Relaxed structures: Ni3N

A uniaxial stress strained Ni3N along [11-20]. Positive strain is tensile. The atoms and the rest of the lattice relaxed, so that the only stress is the imposed one.

Ni3N (P6322), relaxed in r2SCAN (VASP):
{"group": "P6_322", "cell": {"a": 4.58, "c": 4.245}, "sites": [["N", "2c", "1/3", "2/3", 0.25], ["Ni", "6g", 0, 0.3284, 0]]}

Ni3N (P6322), -1% uniaxial strain along [11-20], relaxed in r2SCAN (VASP):
{"group": "C222_1", "cell": {"a": 4.534, "b": 7.959, "c": 4.261}, "sites": [["N", "4b", 0, 0.3337, 0.25], ["Ni", "4a", 0.1718, 0.5, 0.5], ["Ni", "8c", 0.1636, 0.1642, 0.499]]}

Ni3N (P6322), -1% uniaxial strain along [11-20], relaxed in PBEsol (VASP):
{"group": "C222_1", "cell": {"a": 4.504, "b": 7.906, "c": 4.258}, "sites": [["N", "4b", 0, 0.3338, 0.25], ["Ni", "4a", 0.1713, 0.5, 0.5], ["Ni", "8c", 0.1638, 0.1645, 0.4991]]}

Ni3N (P6322), -2% uniaxial strain along [11-20], relaxed in r2SCAN (VASP):
{"group": "C222_1", "cell": {"a": 4.488, "b": 7.987, "c": 4.279}, "sites": [["N", "4b", 0, 0.3341, 0.25], ["Ni", "4a", 0.1718, 0.5, 0.5], ["Ni", "8c", 0.1631, 0.1643, 0.498]]}

Ni3N (P6322), -2% uniaxial strain along [11-20], relaxed in PBEsol (VASP):
{"group": "C222_1", "cell": {"a": 4.459, "b": 7.934, "c": 4.276}, "sites": [["N", "4b", 0, 0.3342, 0.25], ["Ni", "4a", 0.1713, 0.5, 0.5], ["Ni", "8c", 0.1632, 0.1646, 0.4982]]}

Ni3N (P6322), -3% uniaxial strain along [11-20], relaxed in r2SCAN (VASP):
{"group": "C222_1", "cell": {"a": 4.443, "b": 8.017, "c": 4.296}, "sites": [["N", "4b", 0, 0.3345, 0.25], ["Ni", "4a", 0.1717, 0.5, 0.5], ["Ni", "8c", 0.1625, 0.1645, 0.497]]}

Ni3N (P6322), -3% uniaxial strain along [11-20], relaxed in PBEsol (VASP):
{"group": "C222_1", "cell": {"a": 4.413, "b": 7.963, "c": 4.294}, "sites": [["N", "4b", 0, 0.3346, 0.25], ["Ni", "4a", 0.1712, 0.5, 0.5], ["Ni", "8c", 0.1625, 0.1647, 0.4973]]}

Ni3N (P6322), -3% uniaxial strain along [11-20], other dimensions held, relaxed in r2SCAN (VASP):
{"group": "C222_1", "cell": {"a": 4.443, "b": 7.933, "c": 4.245}, "sites": [["N", "4b", 0, 0.3341, 0.25], ["Ni", "4a", 0.1733, 0.5, 0.5], ["Ni", "8c", 0.1619, 0.1633, 0.4978]]}

Ni3N (P6322), -3% uniaxial strain along [11-20], other dimensions held, relaxed in PBEsol (VASP):
{"group": "C222_1", "cell": {"a": 4.413, "b": 7.88, "c": 4.241}, "sites": [["N", "4b", 0, 0.3342, 0.25], ["Ni", "4a", 0.1729, 0.5, 0.5], ["Ni", "8c", 0.162, 0.1636, 0.498]]}
